Relaxed surfaces of HfTi3P2 (I4mm)

Miller indices refer to the conventional cell with roughly a = 3.6 Å, c = 14.1 Å. A slab's termination, or an adsorbate's site, needn't be the most stable one. Unless it was free, the lattice is the bulk crystal's, which may come from another functional.

A (103) slab (5 Hf, 10 P and 15 Ti atoms), relaxed in r2SCAN with the first 11 atoms held:
30
Lattice="3.6224 0 0 -1.8112 8.8903 0 0 0 29.0297" pbc="T T F"
Ti 1.811 7.616 11.801
Ti 0 1.795 11.882
P 1.811 0.187 12.928
Ti 0 6.509 13.234
P 0 3.904 13.511
Hf 1.811 2.257 14.527
Ti 1.811 5.403 14.668
Ti 1.811 8.471 14.749
P 0 6.863 15.796
Ti 0 4.296 16.101
P 0 1.69 16.378
Ti 1.811 3.131 7.617
P 0 8.313 7.832
Ti 0 1.085 8.651
Hf 1.811 6.618 8.736
Ti 0 3.969 9.355
P 1.811 2.356 10.016
Ti 0 8.753 10.326
P 0 6.166 10.66
Hf 1.811 4.479 11.682
Hf 1.811 0.03 17.459
Ti 1.811 3.186 17.511
Ti 1.811 6.279 17.653
P 0 4.639 18.624
Ti 0 2.021 18.957
P 1.811 8.373 19.365
Hf 0 6.665 20.206
Ti 1.811 4.032 20.378
Ti 1.811 0.961 20.676
P 0 2.543 21.393

A (1 1 10) slab (9 Hf, 18 P and 27 Ti atoms), relaxed in r2SCAN with the first 22 atoms held:
54
Lattice="5.1229 0 0 0 14.6129 0 0 0 28.0632" pbc="T T F"
P 0 8.212 11.798
Ti 0 2.439 11.929
Hf 0 5.639 12.434
P 0 14.502 12.608
Ti 1.281 10.246 12.841
Ti 3.842 10.246 12.841
P 2.561 5.967 13.031
Ti 2.561 0.194 13.163
Hf 2.561 3.394 13.667
P 2.561 12.257 13.841
Ti 1.281 8.001 14.074
Ti 3.842 8.001 14.074
P 0 3.722 14.265
Ti 0 12.562 14.396
Hf 0 1.149 14.9
P 0 10.012 15.075
Ti 1.281 5.756 15.307
Ti 3.842 5.756 15.307
P 2.561 1.477 15.498
Ti 2.561 10.317 15.63
Hf 2.561 13.517 16.134
P 2.561 7.767 16.308
Hf 0 0.157 7.759
P 2.561 0.554 8.07
Hf 2.561 12.61 8.884
Ti 1.265 2.535 9.158
Ti 3.858 2.535 9.158
P 0 12.751 9.349
Hf 0 10.228 10.116
P 0 4.419 10.181
Ti 1.282 0.181 10.364
Ti 3.84 0.181 10.364
P 2.561 10.487 10.545
Ti 2.561 4.539 10.867
Hf 2.561 7.907 11.3
P 2.561 2.137 11.379
Ti 1.282 12.509 11.6
Ti 3.841 12.509 11.6
Ti 1.277 3.497 16.545
Ti 3.846 3.497 16.545
Ti 0 7.991 16.676
P 0 13.824 16.722
Hf 0 11.35 17.278
P 0 5.523 17.587
Ti 1.277 1.206 17.773
Ti 3.846 1.206 17.773
Ti 2.561 5.69 17.843
P 2.561 11.498 17.932
P 2.561 3.272 18.791
Ti 1.289 13.469 18.986
Ti 3.834 13.469 18.986
Ti 0 3.337 19.064
P 0 0.887 20.063
Ti 2.561 1.243 20.172

A (118) slab (8 Hf, 16 P and 24 Ti atoms), relaxed in r2SCAN with the first 22 atoms held:
48
Lattice="5.1229 0 0 2.5614 12.4293 0 0 0 27.8665" pbc="T T F"
Ti 5.123 2.867 11.666
Ti 3.842 10.726 11.798
Ti 6.404 10.726 11.798
Hf 5.123 6.101 11.85
P 2.561 6.487 12.412
P 5.123 0.397 12.594
Ti 2.561 0.756 13.116
Ti 3.842 8.615 13.248
Ti 6.404 8.615 13.248
Hf 2.561 3.99 13.3
P 5.123 4.376 13.863
P 5.123 10.715 14.044
Ti 2.561 11.074 14.566
Ti 3.842 6.504 14.698
Ti 6.404 6.504 14.698
Hf 5.123 1.878 14.75
P 2.561 2.265 15.313
P 2.561 8.604 15.494
Ti 5.123 8.962 16.016
Ti 1.281 4.392 16.148
Ti 3.842 4.392 16.148
Hf 5.123 12.196 16.201
Hf 5.123 0.167 7.75
P 2.561 0.585 8.016
Ti 1.262 2.668 8.905
Ti 3.86 2.668 8.905
Hf 5.123 10.545 9.082
P 2.561 10.729 9.51
P 5.123 4.655 9.727
Ti 1.283 0.447 10.34
Ti 3.84 0.447 10.34
Ti 2.561 4.848 10.403
Hf 2.561 8.247 10.494
P 5.123 8.632 10.939
P 2.561 2.505 11.15
P 5.123 0.14 16.755
P 5.123 6.492 16.981
Ti 2.561 6.754 17.289
Hf 2.561 10.16 17.55
Ti 1.277 2.237 17.598
Ti 3.845 2.237 17.598
P 5.123 10.376 18.194
P 2.561 4.401 18.424
Ti 5.123 4.5 18.672
Ti 1.291 0.019 19.04
Ti 3.832 0.019 19.04
P 5.123 2.15 19.907
Ti 2.561 2.511 19.986

A (1 0 11) slab (9 Hf, 18 P and 27 Ti atoms), relaxed in r2SCAN with the first 24 atoms held:
54
Lattice="3.6224 0 0 -1.8112 21.1293 0 0 0 28.2158" pbc="T T F"
Ti 1.811 16.867 11.738
Ti 0 1.687 12.265
Hf 1.811 7.47 12.325
Ti 0 15.159 12.341
P 0 20.897 12.271
P 0 9.405 12.365
Ti 1.811 13.452 12.944
Hf 1.811 4.055 13.532
Ti 0 11.744 13.547
P 0 17.482 13.478
Ti 1.811 19.4 13.472
P 0 5.99 13.572
Ti 1.811 10.036 14.151
Hf 1.811 0.639 14.738
P 0 14.066 14.684
Ti 1.811 15.985 14.678
P 0 2.574 14.778
Ti 0 8.328 14.754
Ti 1.811 6.62 15.357
P 0 10.65 15.89
Ti 1.811 12.569 15.884
Hf 0 18.353 15.944
Ti 0 4.912 15.96
P 1.811 20.288 15.984
P 1.811 2.122 7.647
Hf 0 0.299 7.696
P 0 19.793 8.753
Hf 1.811 17.869 8.9
Ti 0 3.009 9.221
Ti 1.811 5.223 9.403
Ti 1.811 0.999 9.961
P 0 16.266 9.968
Hf 1.811 14.367 10.068
Ti 1.811 20.332 10.531
P 1.811 3.254 11.017
Ti 0 18.588 11.12
P 0 12.842 11.183
Ti 0 4.966 11.302
Hf 1.811 10.949 11.285
Ti 1.811 3.202 16.574
Ti 1.811 9.057 16.827
P 0 7.239 17.126
Hf 0 14.89 17.092
Ti 0 1.498 17.166
P 1.811 16.791 17.214
Ti 0 20.901 17.748
Ti 1.811 5.638 18.037
P 0 3.822 18.342
Ti 1.811 19.104 18.293
Ti 0 17.208 19.12
Ti 1.811 2.194 19.214
P 0 0.328 19.512
Ti 0 19.796 20.408
P 1.811 18.098 20.605

A (107) slab (6 Hf, 12 P and 18 Ti atoms), relaxed in r2SCAN with the first 15 atoms held:
36
Lattice="3.6224 0 0 -1.8112 14.5002 0 0 0 25.4447" pbc="T T F"
P 0 5.565 10.769
Ti 1.811 1.502 10.913
P 1.811 11.917 11.016
Hf 0 10.002 11.298
Ti 1.811 14.419 11.792
Ti 1.811 4.289 12.201
P 0 2.398 12.527
Ti 0 12.835 12.671
P 1.811 8.749 12.774
Hf 0 6.835 13.056
Ti 1.811 11.252 13.55
Ti 1.811 1.122 13.959
P 1.811 13.731 14.285
Ti 0 9.668 14.429
P 1.811 5.582 14.531
P 0 3.849 7.549
Hf 1.811 2.013 7.891
Ti 0 6.394 8.311
Ti 1.811 10.468 8.932
P 0 8.751 9.027
Ti 1.811 4.732 9.132
P 0 0.595 9.205
Hf 0 13.078 9.519
Ti 0 3.114 10.071
Ti 1.811 7.454 10.407
Hf 0 3.637 14.84
Ti 1.811 8.065 15.245
Ti 0 12.485 15.642
P 1.811 10.574 16.097
Ti 0 6.439 16.235
P 1.811 2.353 16.274
Hf 0 0.471 16.521
Ti 1.811 4.761 17.111
Ti 0 9.152 17.274
P 1.811 7.449 17.739
Ti 0 2.958 17.918

A (1 0 11) slab (9 Hf, 18 P and 27 Ti atoms), relaxed in r2SCAN with the first 24 atoms held:
54
Lattice="3.6224 0 0 -1.8112 21.1293 0 0 0 28.2158" pbc="T T F"
Ti 1.811 16.867 11.738
Ti 0 1.687 12.265
Hf 1.811 7.47 12.325
Ti 0 15.159 12.341
P 0 20.897 12.271
P 0 9.405 12.365
Ti 1.811 13.452 12.944
Hf 1.811 4.055 13.532
Ti 0 11.744 13.547
P 0 17.482 13.478
Ti 1.811 19.4 13.472
P 0 5.99 13.572
Ti 1.811 10.036 14.151
Hf 1.811 0.639 14.738
P 0 14.066 14.684
Ti 1.811 15.985 14.678
P 0 2.574 14.778
Ti 0 8.328 14.754
Ti 1.811 6.62 15.357
P 0 10.65 15.89
Ti 1.811 12.569 15.884
Hf 0 18.353 15.944
Ti 0 4.912 15.96
P 1.811 20.288 15.984
Hf 0 0.303 7.727
P 1.811 2.119 7.653
P 0 19.781 8.773
Hf 1.811 17.853 8.883
Ti 0 2.932 9.195
Ti 1.811 1.001 9.975
P 0 16.271 9.966
Hf 1.811 14.372 10.077
Ti 1.811 20.324 10.546
P 1.811 3.283 11.015
Ti 0 18.587 11.124
P 0 12.839 11.186
Ti 0 5.037 11.251
Hf 1.811 10.95 11.274
Ti 1.811 3.193 16.584
Ti 1.811 9.048 16.821
P 0 7.239 17.132
Hf 0 14.929 17.136
Ti 0 1.477 17.176
P 1.811 16.799 17.175
Ti 0 20.88 17.77
Ti 1.811 5.644 18.034
P 0 3.81 18.343
Ti 1.811 19.113 18.301
Ti 0 17.359 18.968
Ti 1.811 2.155 19.236
Ti 1.811 15.597 19.448
P 0 0.317 19.551
Ti 0 19.832 20.457
P 1.811 18.032 20.642

A (1 0 13) slab (10 Hf, 20 P and 30 Ti atoms), relaxed in r2SCAN with the first 24 atoms held:
60
Lattice="3.6224 0 0 -1.8112 24.5746 0 0 0 25.1539" pbc="T T F"
Ti 1.811 16.638 10.612
Hf 1.811 7.224 10.737
P 0 9.155 10.872
Ti 0 14.903 11.13
P 0 20.637 11.342
Ti 1.811 22.554 11.431
Ti 1.811 13.168 11.649
Hf 1.811 3.753 11.774
P 0 5.684 11.909
Ti 0 11.432 12.167
P 0 17.167 12.38
Ti 1.811 19.083 12.468
Ti 1.811 9.697 12.686
Hf 1.811 0.283 12.812
P 0 2.213 12.947
Ti 0 7.961 13.205
P 0 13.696 13.417
Ti 1.811 15.613 13.505
Ti 1.811 6.226 13.723
Hf 0 21.386 13.849
P 1.811 23.317 13.984
Ti 0 4.491 14.242
P 0 10.225 14.454
Ti 1.811 12.142 14.542
Ti 0 2.822 7.575
Hf 1.811 17.754 7.782
P 0 19.599 7.808
Ti 1.811 0.925 8.038
P 1.811 6.431 8.254
Ti 0 8.116 8.513
Ti 1.811 23.701 8.566
Hf 1.811 14.245 8.826
P 0 16.14 8.811
Ti 0 21.911 9.046
P 1.811 3.055 9.264
Ti 0 4.942 9.385
Ti 1.811 20.184 9.547
Hf 1.811 10.582 9.654
P 0 12.603 9.805
Ti 0 18.407 10.13
P 0 24.156 10.261
Ti 0 1.51 10.367
Ti 1.811 2.754 14.759
Hf 0 17.894 14.89
P 1.811 19.841 15.074
Ti 0 1.005 15.226
P 0 6.794 15.551
Ti 1.811 8.769 15.554
Ti 0 23.813 15.815
Hf 0 14.436 15.929
P 1.811 16.345 15.947
Ti 1.811 5.113 16.352
Ti 1.811 22.105 16.351
P 0 3.275 16.554
Hf 0 11.096 16.848
Ti 0 20.271 16.793
P 1.811 12.883 17.019
Ti 1.811 18.441 17.269
Ti 1.811 1.663 17.42
P 1.811 24.475 17.542

A (109) slab (8 Hf, 16 P and 24 Ti atoms), relaxed in r2SCAN with the first 23 atoms held:
48
Lattice="3.6224 0 0 -1.8112 17.7547 0 0 0 28.4819" pbc="T T F"
P 1.811 10.841 11.807
Hf 0 8.908 11.899
Ti 0 14.917 12.11
Ti 1.811 3.133 12.232
P 0 1.219 12.368
Ti 1.811 13.254 12.827
P 1.811 7.515 13.243
Hf 0 5.582 13.334
Ti 0 11.591 13.545
Ti 0 17.562 13.667
P 1.811 15.648 13.804
Ti 1.811 9.928 14.263
P 1.811 4.189 14.678
Hf 0 2.256 14.77
Ti 0 8.265 14.981
Ti 0 14.236 15.103
P 1.811 12.322 15.239
Ti 1.811 6.603 15.699
P 1.811 0.864 16.114
Hf 1.811 16.685 16.205
Ti 0 4.94 16.416
Ti 0 10.911 16.539
P 1.811 8.997 16.675
P 0 3.252 7.594
Hf 1.811 1.435 7.768
P 1.811 17.632 8.931
Ti 1.811 4.249 9.101
Ti 0 6.483 9.148
Hf 0 15.723 9.213
Ti 0 2.291 9.979
P 1.811 14.193 10.383
Hf 0 12.299 10.615
Ti 1.811 0.536 10.668
P 0 4.611 10.878
Ti 1.811 6.341 11.052
Ti 1.811 16.589 11.377
Ti 1.811 3.283 17.131
Hf 1.811 13.311 17.581
P 0 15.216 17.578
Ti 0 7.468 17.73
Ti 0 1.599 17.831
P 1.811 5.683 18.145
Ti 0 17.597 18.497
Ti 0 4.121 19.122
Ti 1.811 15.763 19.453
P 1.811 2.275 19.554
Ti 0 0.677 20.561
P 0 16.753 20.872

A (105) slab (5 Hf, 10 P and 15 Ti atoms), relaxed in r2SCAN with the first 10 atoms held:
30
Lattice="3.6224 0 0 -1.8112 11.4684 0 0 0 25.3853" pbc="T T F"
Ti 1.811 3.044 11.218
P 1.811 10.49 11.945
Ti 1.811 5.995 12.063
Ti 0 1.614 12.329
Hf 0 8.642 12.518
P 0 4.176 12.675
Ti 1.811 0.183 13.44
P 1.811 7.63 14.168
Ti 1.811 3.134 14.286
Ti 1.811 10.222 14.551
P 0 4.785 7.508
Ti 0 0.131 7.914
Ti 0 7.439 7.877
Hf 1.811 2.878 8.078
P 0 9.912 8.273
Ti 1.811 5.928 8.94
P 0 1.909 9.741
Ti 1.811 8.846 9.813
Ti 0 4.492 10.1
Hf 1.811 0.071 10.322
P 0 7.042 10.41
Hf 0 5.769 14.761
P 0 1.317 14.872
Ti 0 8.782 15.736
Ti 1.811 0.293 16.427
P 1.811 4.728 16.381
Ti 1.811 7.246 16.84
Hf 0 2.903 16.904
P 1.811 10.019 17.082
Ti 0 5.574 17.906

A (219) slab (10 Hf, 20 P and 30 Ti atoms), relaxed in r2SCAN with the first 24 atoms held:
60
Lattice="8.0999 0 0 -2.43 10.132 0 0 0 25.8907" pbc="T T F"
Ti 5.67 0.535 10.875
P 0.81 3.598 11.201
Hf 3.24 4.655 11.272
Ti 0 1.118 11.438
Ti 2.43 7.78 11.533
P 4.86 8.803 11.64
Ti 2.43 1.701 12
P 5.67 4.764 12.326
Hf 0 5.82 12.397
Ti 4.86 2.283 12.563
Ti -0.81 8.946 12.659
P 1.62 9.968 12.765
Ti 7.29 2.866 13.125
P 2.43 5.929 13.451
Hf 4.86 6.986 13.523
Ti 1.62 3.449 13.688
Ti 4.05 10.111 13.784
P 0.81 1.002 13.89
Ti 4.05 4.032 14.25
P -0.81 7.095 14.576
Hf 1.62 8.151 14.648
Ti 6.48 4.614 14.813
Ti 3.24 1.145 14.909
P 5.67 2.167 15.016
Ti 4.601 6.934 7.535
P 2.494 0.006 7.812
Hf 4.781 1.184 8.04
Ti -0.889 7.679 8.035
P 6.394 5.373 8.324
Ti 4.037 4.375 8.449
Ti 1.642 8.209 8.501
P 7.264 1.25 8.904
Hf 1.659 2.316 9.033
Ti 4.008 8.876 9.162
Ti 0.729 5.517 9.405
P 3.186 6.49 9.447
Ti -1.632 9.518 9.694
P 4.048 2.434 10.119
Hf 6.491 3.495 10.117
Ti 0.839 10.059 10.312
Ti 5.629 6.659 10.442
P -0.017 7.652 10.466
Ti 0.8 5.226 15.355
P 4.058 8.268 15.721
Hf -1.596 9.297 15.787
Ti 3.214 5.798 15.905
Ti 0.014 2.331 16.037
P 2.421 3.292 16.055
Ti 5.682 6.356 16.546
Hf 5.688 0.338 16.836
P 0.85 9.405 16.83
Ti 4.737 3.507 17.075
Ti -0.007 7.022 17.131
P -0.742 4.502 17.313
Ti 2.478 7.649 17.68
Hf 2.394 1.455 17.824
P -0.053 0.566 17.881
Ti 1.728 4.546 18
Ti 4.975 8.217 18.157
P 3.939 5.697 18.378

A (116) slab (6 Hf, 12 P and 18 Ti atoms), relaxed in r2SCAN with the first 16 atoms held:
36
Lattice="5.1229 0 0 0 10.4193 0 0 0 25.6466" pbc="T T F"
P 2.561 2.993 10.76
Hf 0 6.649 10.96
Ti 0 3.421 11.227
P 2.561 7.109 11.463
Ti 1.281 9.332 11.994
Ti 3.842 9.332 11.994
P 0 1.104 12.49
Hf 2.561 4.76 12.69
Ti 2.561 1.531 12.957
P 0 5.22 13.192
Ti 1.281 7.443 13.724
Ti 3.842 7.443 13.724
P 2.561 9.634 14.22
Hf 0 2.871 14.419
Ti 0 10.062 14.687
P 2.561 3.331 14.922
Hf 0 0.182 7.715
P 2.561 0.611 7.933
Ti 1.262 2.819 8.522
Ti 3.861 2.819 8.522
P 0 4.915 9.062
Hf 2.561 8.671 9.323
Ti 2.561 5.198 9.697
P 0 9.031 9.727
Ti 1.283 0.835 10.254
Ti 3.84 0.835 10.254
Ti 1.284 5.523 15.458
Ti 3.839 5.523 15.458
Hf 2.561 1.055 16.035
P 0 7.76 15.965
Ti 2.561 7.979 16.246
P 0 1.349 16.641
Ti 1.271 3.534 17.195
Ti 3.852 3.534 17.195
P 2.561 5.772 17.768
Ti 0 6.136 17.792
